Relaxed point defects in Ba2ScInSe5 (Cmc21)

Each is one defect in a periodic cell, named by the atoms that it adds and removes. Nearby atoms may have rearranged, and its site needn't be the most stable one. Unless it was free, the lattice is the bulk crystal's, which may come from another functional.

One interstitial In atom (Ba12In7Sc6Se30, charge +1), loosely relaxed in r2SCAN+rVV10:
55
Lattice="-6.2855 -9.3116 0 6.2855 -9.3116 0 0 0 13.2373" pbc="T T T"
Se -0.015 -13.172 0.447
Se 2.1 -3.957 0.373
Se -2.076 -3.855 0.448
In -4.185 -10.617 0.645
Se 2.09 -10.323 1.688
Se -1.908 -10.092 2.046
Se -0.185 -0.794 2.041
Sc -1.988 -13.268 2.234
Sc 2.098 -13.305 2.168
Sc -0.104 -3.949 2.236
Se -4.191 -6.579 2.383
Se 0.01 -6.499 2.393
Se 4.18 -6.504 2.396
In 0.226 -10.339 3.403
In 3.962 -10.336 3.397
In -4.191 -10.177 3.468
Se 2.102 -3.477 4.002
Se 0.055 -12.919 4.093
Se -2.146 -3.605 4.096
Ba -0.027 -16.185 4.897
Ba -2.065 -6.87 4.895
Ba 2.095 -6.771 4.907
Se 0.095 -9.23 5.638
Se 4.108 -9.23 5.634
Se -4.184 -9.179 5.739
Ba -2.067 -11.553 6.583
Ba 2.102 -11.614 6.637
Ba -0.018 -2.239 6.583
Se -2.111 -14.741 7.035
Se 0.019 -5.427 7.035
Se 2.096 -14.842 7.083
Se -0.147 -17.607 8.195
Se -1.95 -8.286 8.193
Se 2.094 -8.345 8.382
Sc -0.041 -14.708 8.764
Sc -2.052 -5.396 8.763
Sc 2.097 -5.411 8.76
Se -4.184 -12.132 8.96
Se 0.027 -12.116 8.989
Se 4.177 -12.116 8.991
In -4.19 -8.104 9.403
In 0.004 -8.342 9.885
In 4.184 -8.345 9.886
Se -2.089 -15.109 10.686
Se 2.093 -15.063 10.658
Se -0.004 -5.795 10.687
Ba -2.036 -11.899 11.345
Ba -0.048 -2.583 11.345
Ba 2.099 -11.826 11.52
Se -4.185 -9.301 11.652
Se -0.058 -9.453 12.144
Se 4.248 -9.455 12.146
Ba 0.007 -16.393 13.186
Ba 2.095 -7.2 13.229
Ba -2.1 -7.074 13.186

One interstitial In atom (Ba12In7Sc6Se30, charge +2, atomic moments summing to 0.7 μB), loosely relaxed in r2SCAN+rVV10:
55
Lattice="-6.2855 -9.3116 0 6.2855 -9.3116 0 0 0 13.2373" pbc="T T T"
Se -0.043 -13.128 0.45
Se 2.103 -3.944 0.371
Se -2.047 -3.812 0.453
In -4.181 -10.704 0.628
Se 2.094 -10.323 1.664
Se -2.063 -9.941 2.029
Se -0.025 -0.646 2.024
Sc 2.098 -13.282 2.145
Sc -1.984 -13.315 2.237
Sc -0.1 -3.996 2.239
Se -4.193 -6.533 2.371
Se 0.019 -6.52 2.388
Se 4.17 -6.527 2.389
In 0.168 -10.345 3.339
In 4.023 -10.343 3.334
In -4.189 -10.197 3.602
Se 2.104 -3.487 3.999
Se 0.029 -12.897 4.068
Se -2.116 -3.583 4.069
Ba -0.015 -16.173 4.891
Ba -2.079 -6.859 4.891
Ba 2.094 -6.797 4.923
Se 0.055 -9.242 5.58
Se 4.143 -9.24 5.574
Se -4.187 -9.162 5.832
Ba -2.062 -11.568 6.608
Ba 2.102 -11.611 6.61
Ba -0.026 -2.253 6.611
Se -2.106 -14.76 7.037
Se 0.012 -5.446 7.039
Se 2.095 -14.855 7.093
Se -0.144 -17.657 8.241
Se -1.955 -8.334 8.242
Se 2.094 -8.37 8.378
Sc -0.052 -14.723 8.758
Sc -2.044 -5.412 8.758
Sc 2.097 -5.428 8.764
Se -4.184 -12.147 8.959
Se 0.048 -12.135 8.977
Se 4.156 -12.135 8.981
In -4.193 -8.105 9.436
In 0.018 -8.35 9.905
In 4.17 -8.351 9.906
Se -2.103 -15.109 10.688
Se 2.091 -15.08 10.675
Se 0.011 -5.797 10.688
Ba -2.02 -11.895 11.297
Ba -0.062 -2.579 11.299
Ba 2.098 -11.82 11.513
Se -4.187 -9.3 11.752
Se -0.068 -9.456 12.167
Se 4.257 -9.457 12.168
Ba 0 -16.341 13.165
Ba 2.094 -7.217 13.208
Ba -2.095 -7.024 13.166

Se in place of one Ba atom (Ba11In6Sc6Se31, charge +2), relaxed in r2SCAN+rVV10:
54
Lattice="-6.2855 -9.3116 0 6.2855 -9.3116 0 0 0 13.2373" pbc="T T T"
Se -0.008 -13.257 0.443
Se -2.117 -3.914 0.474
Se 2.112 -3.917 0.478
Se -0.009 -15.637 0.701
Se -0.001 -1.106 1.638
Se -2.081 -10.338 1.701
Se 2.08 -10.336 1.697
Se -1.882 -15.812 2.171
Se 1.867 -15.81 2.169
Sc 2.253 -13.04 2.243
Sc -0.002 -4.029 2.163
Sc -2.258 -13.037 2.251
Se -0.014 -6.624 2.397
In -4.251 -10.359 3.19
In 4.246 -10.36 3.186
In 0 -10.283 3.275
Se -0.001 -12.869 4.02
Se -2.103 -3.604 4.085
Se 2.097 -3.603 4.09
Ba -2.065 -6.837 5.041
Ba 2.038 -6.845 5.044
Ba -0.012 -16.101 5.071
Se -4.197 -9.222 5.419
Se 4.18 -9.222 5.415
Se -0.011 -9.259 5.562
Ba -2.116 -11.546 6.653
Ba 2.103 -11.546 6.651
Ba -0.009 -2.202 6.657
Se -2.111 -14.76 7.08
Se 2.091 -14.76 7.077
Se -0.011 -5.441 7.084
Se -0.012 -17.621 8.328
Se -2.151 -8.335 8.374
Se 2.132 -8.336 8.37
Sc -2.124 -5.401 8.837
Sc 2.096 -5.399 8.835
Sc -0.009 -14.697 8.851
Se -4.223 -12.115 9.014
Se -0.003 -12.096 9.025
Se 4.215 -12.117 9.014
In -0.008 -8.402 9.825
In -4.267 -8.309 9.933
In 4.244 -8.311 9.934
Se -2.108 -15.059 10.698
Se 2.084 -15.058 10.705
Se -0.013 -5.827 10.695
Ba -2.174 -11.803 11.433
Ba 2.166 -11.797 11.432
Ba -0.004 -2.499 11.53
Se -0.007 -9.483 12.129
Se -4.245 -9.406 12.178
Se 4.232 -9.404 12.182
Ba -2.129 -7.137 13.066
Ba 2.111 -7.135 13.067

Se in place of one Ba atom (Ba11In6Sc6Se31, charge -2), relaxed in r2SCAN+rVV10:
54
Lattice="-6.2855 -9.3116 0 6.2855 -9.3116 0 0 0 13.2373" pbc="T T T"
Ba 2.4 -7.174 0.079
Se 0.016 -13.294 0.412
Se -2.064 -3.915 0.419
Se 2.196 -3.936 0.381
Se 0.136 -1.363 1.551
Se 2.111 -10.352 1.658
Se -2.065 -10.207 1.685
Se 5.203 -7.799 1.84
Sc -1.946 -12.971 2.027
Sc 2.157 -13.267 2.182
Sc 0.042 -4.048 2.169
Se 0.041 -6.649 2.39
Se -4.118 -6.468 2.49
Se 3.882 -6.101 2.821
In 4.316 -10.071 3.041
In -4.203 -10.342 3.174
In 0.06 -10.214 3.193
Se 0.044 -12.764 4.041
Se -2.029 -3.466 4.014
Se 2.132 -3.559 4.069
Ba -0.001 -16.083 4.878
Ba -2.1 -6.736 4.901
Ba 1.974 -6.868 5.153
Se -4.198 -9.22 5.43
Se 4.175 -9.228 5.449
Se -0.081 -9.249 5.516
Ba 2.108 -11.526 6.538
Ba -0.012 -2.194 6.549
Ba -2.121 -11.554 6.558
Se 2.082 -14.717 7.019
Se -2.095 -14.734 7.054
Se -0.029 -5.376 7.086
Se 0.016 -17.59 8.274
Se -2.113 -8.297 8.302
Se 2.092 -8.305 8.311
Sc 0 -14.677 8.779
Sc -2.134 -5.339 8.792
Sc 2.106 -5.345 8.822
Se -4.181 -12.068 8.98
Se 0.01 -12.076 8.97
Se 4.189 -12.068 8.971
In -0.013 -8.273 9.832
In 4.227 -8.289 9.835
In -4.215 -8.286 9.869
Se -2.131 -15.062 10.62
Se 2.126 -15.047 10.613
Se -0.012 -5.755 10.675
Ba -2.056 -11.799 11.491
Ba 2.093 -11.849 11.521
Ba 0.04 -2.531 11.512
Se 4.218 -9.51 11.995
Se -4.189 -9.433 12.077
Se 0.043 -9.346 12.105
Ba -2.233 -7.099 13.229

Se in place of one Ba atom (Ba11In6Sc6Se31, charge -4), loosely relaxed in r2SCAN+rVV10:
54
Lattice="-6.2855 -9.3116 0 6.2855 -9.3116 0 0 0 13.2373" pbc="T T T"
Ba 2.039 -7.124 0.013
Ba -2.06 -7.127 0.06
Se 0.021 -13.122 0.381
Se -2.075 -3.861 0.428
Se 2.086 -3.839 0.416
Se -2.088 -10.258 1.732
Se 2.168 -10.256 1.7
Se 0.019 -1.012 1.722
Sc -2.066 -13.287 2.116
Sc 2.096 -13.298 2.145
Se 4.206 -6.514 2.16
Sc 0.024 -3.955 2.168
Se -4.218 -6.528 2.289
Se 0.057 -6.515 2.486
In 0.059 -10.34 3.246
In -4.18 -10.277 3.27
In 4.226 -10.323 3.272
Se 0.023 -12.826 4.014
Se -2.076 -3.602 4.006
Se 2.139 -3.554 4.008
Ba -2.223 -6.858 4.86
Ba 2.556 -6.8 4.925
Se -0.322 -15.814 5.202
Se 0.083 -9.128 5.469
Se 4.201 -9.45 5.606
Se -4.216 -9.282 5.557
Ba 2.069 -11.584 6.635
Ba 0.034 -2.331 6.55
Ba -2.065 -11.44 6.655
Se 2.475 -14.691 7.108
Se -0.012 -5.526 7.132
Se -2.604 -14.467 7.278
Sc -0.087 -15.071 7.474
Se -0.015 -17.673 8.39
Se -2.095 -8.402 8.369
Se 2.085 -8.435 8.357
Se 0.001 -12.378 8.913
Sc -2.009 -5.32 8.896
Sc 1.885 -5.236 8.984
Se 4.278 -12.03 9.056
Se -4.321 -11.929 9.11
In 0.004 -8.304 9.859
In -4.194 -8.187 9.898
In 4.155 -8.158 9.889
Se 2.36 -15.1 10.864
Se -0.055 -5.799 10.851
Se 3.879 -5.775 10.88
Ba -2.074 -11.863 11.402
Ba 2.084 -11.862 11.395
Ba -0.015 -2.421 11.615
Se -0.004 -9.475 12.095
Se -4.16 -9.401 12.129
Se 4.16 -9.391 12.107
Ba 0.012 -16.331 13.114

Se in place of one Ba atom (Ba11In6Sc6Se31, charge +1, atomic moments summing to 0.6 μB), relaxed in r2SCAN+rVV10:
54
Lattice="-6.2855 -9.3116 0 6.2855 -9.3116 0 0 0 13.2373" pbc="T T T"
Se -0.007 -13.374 0.529
Se -2.106 -3.895 0.462
Se 2.095 -3.897 0.463
Se -0.007 -15.693 1.111
Se -0.005 -1.069 1.633
Se -2.091 -10.362 1.693
Se 2.087 -10.36 1.693
Sc -0.003 -3.999 2.159
Sc -2.283 -13.106 2.275
Sc 2.276 -13.106 2.273
Se -4.093 -6.507 2.339
Se 4.075 -6.508 2.341
Se -0.014 -6.599 2.368
In -4.247 -10.332 3.187
In -0.003 -10.301 3.246
In 4.238 -10.332 3.19
Se -0.004 -12.87 4.052
Se -2.068 -3.565 4.104
Se 2.058 -3.565 4.105
Ba -0.01 -16.098 4.994
Ba -2.063 -6.834 5.022
Ba 2.039 -6.838 5.019
Se -4.199 -9.221 5.435
Se 4.185 -9.22 5.437
Se -0.009 -9.26 5.526
Ba -2.11 -11.532 6.637
Ba 2.098 -11.532 6.637
Ba -0.007 -2.189 6.652
Se -2.101 -14.742 7.033
Se 2.082 -14.744 7.037
Se -0.008 -5.42 7.074
Se -0.01 -17.615 8.313
Se -2.14 -8.331 8.33
Se 2.117 -8.33 8.331
Sc -0.012 -14.7 8.81
Sc -2.134 -5.391 8.804
Sc 2.114 -5.386 8.802
Se -4.207 -12.103 9.007
Se -0.004 -12.101 9.017
Se 4.2 -12.107 9.008
In -0.012 -8.372 9.805
In -4.247 -8.311 9.902
In 4.226 -8.312 9.901
Se -2.13 -15.058 10.636
Se 2.11 -15.059 10.637
Se -0.009 -5.812 10.667
Ba -2.148 -11.838 11.457
Ba 2.138 -11.836 11.455
Ba -0.004 -2.489 11.512
Se -0.008 -9.469 12.099
Se -4.213 -9.432 12.131
Se 4.201 -9.431 12.132
Ba -2.151 -7.123 13.047
Ba 2.134 -7.125 13.05

Se in place of one Ba atom (Ba11In6Sc6Se31, charge -1, atomic moments summing to 0.6 μB), loosely relaxed in r2SCAN+rVV10:
54
Lattice="-6.2855 -9.3116 0 6.2855 -9.3116 0 0 0 13.2373" pbc="T T T"
Se 0.013 -13.234 0.416
Se -2.095 -3.928 0.436
Se 2.175 -3.912 0.39
Se 0.111 -1.381 1.552
Se 2.172 -10.265 1.669
Se -2.061 -10.199 1.688
Se -0.703 -17.013 1.877
Sc -1.975 -12.953 2.045
Sc 2.088 -13.195 2.137
Sc 0.029 -4.078 2.16
Se 0.02 -6.668 2.373
Se -4.259 -6.478 2.44
Se 3.983 -6.19 2.697
In 4.358 -10.198 3.095
In -4.202 -10.379 3.175
In 0.079 -10.183 3.193
Se 0.03 -12.75 4.027
Se 2.153 -3.593 4.048
Se -2.059 -3.526 4.009
Ba -2.127 -6.773 4.907
Ba -0.023 -16.082 5.005
Ba 2.004 -6.856 5.103
Se -4.219 -9.241 5.418
Se 4.183 -9.239 5.433
Se -0.068 -9.231 5.521
Ba -2.122 -11.543 6.58
Ba 2.102 -11.523 6.56
Ba -0.011 -2.227 6.563
Se 2.086 -14.713 7.034
Se -2.105 -14.723 7.063
Se -0.032 -5.408 7.073
Se 0.004 -17.592 8.293
Se -2.127 -8.305 8.308
Se 2.109 -8.31 8.318
Sc -0.004 -14.672 8.81
Sc 2.099 -5.351 8.817
Sc -2.131 -5.349 8.795
Se -4.2 -12.073 8.98
Se 0.009 -12.072 8.978
Se 4.195 -12.071 8.976
In -0.013 -8.291 9.816
In -4.224 -8.284 9.881
In 4.229 -8.281 9.87
Se -2.138 -15.046 10.629
Se 2.124 -15.041 10.62
Se -0.004 -5.765 10.677
Ba -2.074 -11.785 11.473
Ba 2.1 -11.819 11.504
Ba 0.018 -2.529 11.5
Se 4.228 -9.471 12.057
Se -4.216 -9.435 12.088
Se 0.027 -9.346 12.104
Ba -2.25 -7.108 13.179
Ba 2.325 -7.124 13.22

Se in place of one Ba atom (Ba11In6Sc6Se31, charge -3, atomic moments summing to 0.6 μB), loosely relaxed in r2SCAN+rVV10:
54
Lattice="-6.2855 -9.3116 0 6.2855 -9.3116 0 0 0 13.2373" pbc="T T T"
Ba -2.067 -7.123 0.045
Ba 2.02 -7.13 0
Se 0.024 -13.141 0.422
Se -2.083 -3.865 0.445
Se 2.081 -3.855 0.425
Se -2.074 -10.309 1.735
Se 2.131 -10.307 1.738
Se 0.032 -0.991 1.701
Sc -2.09 -13.311 2.131
Sc 2.111 -13.311 2.171
Se 4.173 -6.545 2.183
Sc 0.018 -3.933 2.173
Se -4.206 -6.545 2.318
Se 0.029 -6.498 2.472
In 0.03 -10.417 3.278
In -4.179 -10.257 3.264
In 4.242 -10.247 3.252
Se -2.075 -3.517 4.043
Se 2.12 -3.545 4.015
Se 0.001 -12.915 4.09
Ba -2.186 -6.865 4.854
Ba 2.39 -6.78 4.878
Se -0.304 -15.921 5.217
Se 0.089 -9.169 5.474
Se -4.169 -9.282 5.559
Se 4.346 -9.235 5.557
Ba -2.068 -11.475 6.647
Ba 2.142 -11.485 6.644
Ba 0.048 -2.295 6.556
Se 2.44 -14.635 7.011
Se -0.017 -5.503 7.113
Se -2.573 -14.544 7.235
Sc -0.06 -14.998 7.615
Se -2.101 -8.372 8.334
Se 2.082 -8.399 8.348
Se -0.015 -17.635 8.403
Se 0.024 -12.43 8.877
Sc -2.045 -5.316 8.853
Se 4.275 -12.02 9.048
Sc 1.9 -5.246 8.972
Se -4.293 -11.943 9.098
In -0.012 -8.29 9.844
In -4.173 -8.214 9.902
In 4.144 -8.175 9.905
Se 2.341 -15.104 10.82
Se -0.073 -5.789 10.813
Se 3.882 -5.781 10.871
Ba -2.066 -11.887 11.421
Ba 2.084 -11.879 11.416
Ba -0.014 -2.44 11.607
Se -0.013 -9.483 12.067
Se -4.153 -9.417 12.13
Se 4.152 -9.408 12.121
Ba 0.007 -16.351 13.143

Se in place of one Sc atom (Ba12In6Sc5Se31, charge +1), loosely relaxed in r2SCAN+rVV10:
54
Lattice="-6.2855 -9.3116 0 6.2855 -9.3116 0 0 0 13.2373" pbc="T T T"
Ba -2.085 -7.134 0.022
Ba 2.084 -7.141 0.024
Se 0.003 -13.209 0.465
Se -2.081 -3.92 0.47
Se 2.087 -3.92 0.469
Se -2.088 -10.333 1.684
Se 2.105 -10.335 1.675
Se 0.003 -1.048 1.686
Sc -2.088 -13.285 2.191
Sc 2.098 -13.282 2.193
Sc 0.004 -3.966 2.194
Se -4.196 -6.559 2.415
Se -0.003 -6.563 2.439
Se 4.19 -6.562 2.415
In -4.186 -10.327 3.204
In 0.011 -10.327 3.2
In 4.194 -10.321 3.207
Se 0.004 -12.852 4.08
Se 2.121 -3.552 4.095
Se -2.11 -3.547 4.093
Ba 0 -16.124 4.902
Ba -2.098 -6.815 4.916
Ba 2.096 -6.809 4.914
Se -4.196 -9.22 5.469
Se 0.003 -9.22 5.469
Se 4.199 -9.215 5.472
Ba -2.112 -11.471 6.575
Ba 2.12 -11.47 6.571
Ba 0.003 -2.203 6.611
Se -2.025 -14.677 7.108
Se 2.028 -14.674 7.109
Se 0.001 -5.415 7.066
Se 0.003 -17.716 8.27
Se -2.094 -8.292 8.284
Se 2.095 -8.286 8.281
Se -0.001 -14.605 8.737
Sc -2.048 -5.327 8.832
Sc 2.045 -5.33 8.834
Se -4.171 -12.064 9.036
Se 4.182 -12.063 9.035
Se 0.003 -12.208 9.056
In -4.206 -8.303 9.803
In 4.208 -8.305 9.8
In 0.002 -8.244 9.803
Se -2.121 -15.063 10.626
Se 2.122 -15.059 10.63
Se -0.001 -5.741 10.708
Ba -2.132 -11.841 11.605
Ba 2.138 -11.839 11.606
Ba 0.004 -2.475 11.555
Se -0.002 -9.433 12.019
Se -4.188 -9.371 12.088
Se 4.186 -9.371 12.086
Ba -0.002 -16.405 13.218

Se in place of one Sc atom (Ba12In6Sc5Se31, charge -1), relaxed in r2SCAN+rVV10:
54
Lattice="-6.2855 -9.3116 0 6.2855 -9.3116 0 0 0 13.2373" pbc="T T T"
Ba -2.097 -7.168 0.004
Ba 2.095 -7.17 0.008
Se 0.004 -13.212 0.468
Se -2.074 -3.923 0.486
Se 2.078 -3.921 0.487
Se -2.1 -10.352 1.681
Se 2.11 -10.353 1.681
Se 0.006 -1.009 1.662
Sc -2.094 -13.306 2.189
Sc 2.103 -13.307 2.191
Sc 0.003 -3.973 2.191
Se -4.23 -6.574 2.444
Se -0.005 -6.563 2.433
Se 4.222 -6.572 2.444
In -4.205 -10.319 3.202
In 0.004 -10.34 3.189
In 4.214 -10.32 3.201
Se 0.004 -12.87 4.056
Se -2.086 -3.539 4.075
Se 2.091 -3.54 4.072
Ba -2.069 -6.835 4.912
Ba 2.065 -6.83 4.912
Ba -0.002 -16.071 5.056
Se 0.001 -9.269 5.464
Se -4.203 -9.228 5.472
Se 4.208 -9.225 5.469
Ba -2.125 -11.525 6.598
Ba 2.133 -11.511 6.599
Ba 0.003 -2.246 6.658
Se -2.366 -14.719 7.078
Se 2.369 -14.707 7.083
Se -0.001 -5.455 7.093
Se 0.012 -13.989 7.934
Se 0.003 -17.822 8.26
Se -2.101 -8.344 8.311
Se 2.101 -8.343 8.318
Sc -2.01 -5.384 8.934
Sc 2.014 -5.387 8.927
Se -4.187 -12.099 9.06
Se 4.198 -12.098 9.064
Se 0.01 -11.838 9.073
In -0.001 -8.332 9.811
In -4.252 -8.164 9.804
In 4.257 -8.162 9.804
Se -2.343 -15.1 10.836
Se 2.34 -15.099 10.834
Se 0 -5.812 10.778
Ba 0.005 -2.481 11.543
Ba -2.138 -11.881 11.572
Ba 2.147 -11.876 11.578
Se -4.194 -9.4 12.05
Se 4.196 -9.399 12.049
Se -0.003 -9.479 12.062
Ba -0.002 -16.397 13.149

Se in place of one Sc atom (Ba12In6Sc5Se31, charge -3), loosely relaxed in r2SCAN+rVV10:
54
Lattice="-6.2855 -9.3116 0 6.2855 -9.3116 0 0 0 13.2373" pbc="T T T"
Ba 2.108 -7.185 0.038
Se 0.02 -13.216 0.435
Se 2.129 -3.899 0.427
Se -2.04 -3.925 0.477
Se -2.093 -10.356 1.697
Se 2.142 -10.371 1.701
Se 0.015 -1.033 1.65
Sc -2.083 -13.317 2.122
Sc 0.054 -3.99 2.149
Sc 2.122 -13.34 2.178
Se -4.234 -6.591 2.444
Se 0.007 -6.566 2.418
Se 4.257 -6.576 2.452
In 4.243 -10.358 3.227
In -4.202 -10.329 3.2
In 0.017 -10.346 3.194
Se 0.008 -12.893 4.019
Se -2.048 -3.586 4.034
Se 2.111 -3.562 4.046
Ba -2.066 -6.894 4.915
Ba 2.075 -6.851 4.916
Ba -0.002 -16.02 5.255
Se 0.03 -9.306 5.479
Se 4.165 -9.278 5.488
Se -4.267 -9.245 5.463
Ba -2.154 -11.545 6.549
Ba 2.075 -11.722 6.609
Ba -0.045 -2.284 6.64
Se 2.386 -14.829 6.99
Se 0.003 -5.477 7.042
Se -2.338 -14.896 7.09
Se -0.004 -17.883 8.29
Se 2.092 -8.204 8.337
Se -0.634 -13.356 8.373
Se -2.115 -8.322 8.367
Sc -2.086 -5.442 8.809
Sc 1.982 -5.447 8.879
Se -4.247 -12.126 8.984
Se 4.208 -12.143 9.049
Se 0.407 -11.154 9.143
In -4.269 -8.137 9.814
In 4.247 -8.118 9.787
In 0.002 -8.505 9.888
Se -0.04 -5.855 10.732
Se 2.272 -15.083 10.852
Se 3.868 -5.821 10.933
Ba -1.953 -11.929 11.213
Ba 0.044 -2.534 11.481
Ba 2.186 -11.839 11.609
Se -4.128 -9.462 12.014
Se 4.249 -9.403 12.028
Se -0.006 -9.419 12.282
Ba 0.028 -16.417 13.135
Ba -2.105 -7.148 13.208

Se in place of one Sc atom (Ba12In6Sc5Se31, charge -2, atomic moments summing to 0.6 μB), relaxed in r2SCAN+rVV10:
54
Lattice="-6.2855 -9.3116 0 6.2855 -9.3116 0 0 0 13.2373" pbc="T T T"
Se 0.005 -13.212 0.456
Se -2.083 -3.893 0.486
Se 2.092 -3.892 0.484
Se -2.108 -10.328 1.693
Se 2.125 -10.329 1.695
Se 0.007 -1.006 1.67
Sc -2.085 -13.296 2.183
Sc 2.097 -13.298 2.187
Sc 0.005 -3.966 2.188
Se -4.225 -6.563 2.436
Se -0.002 -6.552 2.41
Se 4.222 -6.563 2.432
In -4.205 -10.337 3.217
In 0.007 -10.331 3.185
In 4.221 -10.336 3.22
Se 0.004 -12.857 4.033
Se 2.093 -3.551 4.072
Se -2.082 -3.55 4.075
Ba -2.066 -6.85 4.904
Ba 2.066 -6.847 4.898
Ba 0.002 -16.075 5.064
Se 0.006 -9.268 5.467
Se -4.197 -9.246 5.483
Se 4.199 -9.244 5.487
Ba -2.089 -11.525 6.682
Ba 2.096 -11.534 6.674
Ba 0.004 -2.269 6.665
Se -2.417 -14.704 7.05
Se 2.414 -14.707 7.051
Se 0.005 -5.454 7.075
Se -0.028 -14.212 7.723
Se 0 -17.886 8.277
Se -2.114 -8.248 8.335
Se 2.121 -8.243 8.333
Sc -1.986 -5.422 8.957
Sc 1.972 -5.433 8.972
Se -4.198 -12.119 9.079
Se 4.207 -12.114 9.074
Se 0.011 -11.456 9.12
In 0.005 -8.796 9.757
In -4.267 -8.142 9.807
In 4.268 -8.144 9.811
Se -2.293 -15.071 10.831
Se 2.285 -15.071 10.83
Se -0.005 -5.864 10.76
Ba -2.101 -11.841 11.545
Ba 2.113 -11.839 11.548
Ba 0.004 -2.514 11.534
Se -4.197 -9.397 12.045
Se 4.2 -9.396 12.049
Se 0.001 -9.409 12.236
Ba 0.002 -16.397 13.148
Ba -2.103 -7.122 13.194
Ba 2.101 -7.123 13.197

Se in place of one In atom (Ba12In5Sc6Se31, charge +1), relaxed in r2SCAN+rVV10:
54
Lattice="-6.2855 -9.3116 0 6.2855 -9.3116 0 0 0 13.2373" pbc="T T T"
Se -2.063 -3.905 0.421
Se 2.065 -3.908 0.42
Se 0.001 -13.143 0.48
Se -2.22 -10.322 1.719
Se 2.219 -10.301 1.723
Se 0.003 -0.973 1.683
Sc -2.19 -13.229 2.11
Sc 2.19 -13.232 2.108
Sc 0.001 -3.973 2.184
Se -0.006 -6.567 2.42
Se -4.222 -6.478 2.436
Se 4.213 -6.478 2.436
Se 0.002 -10.299 3.238
In -4.26 -10.312 3.261
In 4.265 -10.308 3.26
Se 0.005 -12.59 4.026
Se -2.085 -3.543 4.057
Se 2.085 -3.547 4.061
Ba -2.121 -6.769 4.903
Ba 2.117 -6.769 4.9
Ba -0.001 -16.184 4.952
Se 0.006 -9.284 5.406
Se -4.171 -9.228 5.526
Se 4.176 -9.229 5.527
Ba 0.004 -2.239 6.612
Ba -2.13 -11.538 6.662
Ba 2.138 -11.54 6.662
Se -2.075 -14.737 7.047
Se 2.073 -14.738 7.047
Se -0.001 -5.471 7.061
Se -0.003 -17.638 8.323
Se -2.087 -8.316 8.306
Se 2.081 -8.321 8.301
Sc -0.002 -14.69 8.799
Sc -2.095 -5.383 8.798
Sc 2.091 -5.383 8.797
Se -4.198 -12.107 9.033
Se 0.005 -12.093 9.023
Se 4.21 -12.107 9.033
In -4.189 -8.336 9.847
In 4.183 -8.338 9.846
In -0.002 -8.32 9.85
Se -2.104 -15.101 10.674
Se 2.099 -15.099 10.676
Se -0.002 -5.781 10.681
Ba -2.092 -11.83 11.521
Ba 2.096 -11.827 11.521
Ba 0.003 -2.513 11.524
Se -4.2 -9.41 12.132
Se -0.004 -9.414 12.12
Se 4.195 -9.41 12.133
Ba -0.002 -16.366 13.225
Ba -2.105 -7.117 13.231
Ba 2.097 -7.117 13.233

Ba in place of one Se atom (Ba13In6Sc6Se29, charge +2), loosely relaxed in r2SCAN+rVV10:
54
Lattice="-6.2855 -9.3116 0 6.2855 -9.3116 0 0 0 13.2373" pbc="T T T"
Ba 0 -16.316 0.057
Se 0 -13.103 0.393
Se -2.078 -3.824 0.423
Se 2.082 -3.83 0.424
Se -2.064 -10.263 1.707
Se 2.068 -10.273 1.704
Se 0.005 -1.015 1.686
Sc -2.077 -13.192 2.083
Sc 2.08 -13.192 2.083
Sc 0.002 -3.98 2.116
Se -4.119 -6.477 2.34
Se 4.111 -6.476 2.337
Se -0.006 -6.554 2.447
In -4.188 -10.416 3.139
In 4.195 -10.42 3.135
In 0.003 -10.222 3.265
Se 0.005 -12.802 4.02
Se -2.149 -3.618 4.031
Se 2.158 -3.616 4.032
Ba -0.003 -15.918 4.505
Ba -2.124 -6.854 4.926
Ba 2.117 -6.854 4.921
Se -4.175 -9.312 5.41
Se 4.178 -9.308 5.402
Se 0 -9.235 5.588
Ba -0.001 -2.733 6.33
Ba -2.08 -11.613 6.556
Ba 2.096 -11.607 6.563
Se -1.899 -14.949 7.19
Se 1.893 -14.947 7.192
Se -0.002 -5.728 7.158
Ba -0.014 -17.792 7.361
Se 2.305 -8.35 8.544
Se -2.305 -8.325 8.551
Se -4.245 -12.134 8.898
Se 4.262 -12.122 8.908
Sc -2.114 -5.435 8.876
Sc 2.116 -5.438 8.878
Sc -0.006 -14.379 9.036
Se 0.005 -11.866 9.033
In 0.001 -8.331 9.85
In -4.429 -8.15 10.189
In 4.422 -8.168 10.192
Se 0.001 -5.76 10.699
Se -2.11 -14.915 10.824
Se 2.105 -14.901 10.819
Ba -2.141 -11.666 11.512
Ba 2.148 -11.661 11.516
Ba 0.006 -2.462 11.503
Se -0.005 -9.367 12.154
Se -4.211 -9.369 12.368
Se 4.21 -9.37 12.378
Ba 2.046 -7.05 13.213
Ba -2.054 -7.044 13.212

Ba in place of one Se atom (Ba13In6Sc6Se29, charge +4), loosely relaxed in r2SCAN+rVV10:
54
Lattice="-6.2855 -9.3116 0 6.2855 -9.3116 0 0 0 13.2373" pbc="T T T"
Ba 0.005 -17.082 0.077
Ba 0.003 -13.667 0.362
Se -2.111 -3.863 0.484
Se 2.135 -3.857 0.483
Se 2.109 -10.508 1.65
Se -2.09 -10.499 1.656
Se 0.01 -1.223 1.663
Se -1.977 -15.629 2.237
Se 1.984 -15.634 2.242
Sc 0.013 -4.058 2.154
Se 0.001 -6.645 2.397
Sc 2.585 -13.139 2.548
Sc -2.567 -13.13 2.555
In -4.212 -10.278 3.2
In 4.228 -10.285 3.199
In 0.011 -10.173 3.185
Se 0.008 -12.845 3.691
Se -1.856 -3.515 4.244
Se 1.874 -3.511 4.249
Ba 0 -15.985 4.943
Ba -2.079 -6.816 4.961
Ba 2.086 -6.813 4.959
Se -4.197 -9.137 5.413
Se 4.204 -9.141 5.41
Se 0.009 -9.243 5.51
Ba -2.12 -11.49 6.612
Ba 2.135 -11.494 6.614
Ba 0.005 -2.051 6.674
Se 0.002 -5.374 7.046
Se -2.117 -14.716 7.146
Se 2.124 -14.718 7.142
Se 0.002 -17.509 8.3
Se -2.102 -8.251 8.366
Se 2.11 -8.25 8.366
Sc 0.004 -14.636 8.826
Sc -2.006 -5.369 8.774
Sc 2.005 -5.368 8.769
Se -4.241 -12.089 8.976
Se 4.26 -12.088 8.98
Se 0.009 -12.017 8.959
In -4.225 -8.199 9.844
In 4.23 -8.195 9.846
In 0.005 -8.402 9.886
Se 0.003 -5.817 10.705
Se -1.922 -15.016 10.92
Se 1.942 -15.016 10.908
Ba -2.193 -11.74 11.236
Ba 2.204 -11.747 11.236
Ba 0.01 -2.567 11.507
Se -4.105 -9.467 12.024
Se 4.111 -9.47 12.022
Se 0.007 -9.531 12.17
Ba -2.086 -7.1 13.169
Ba 2.091 -7.095 13.171
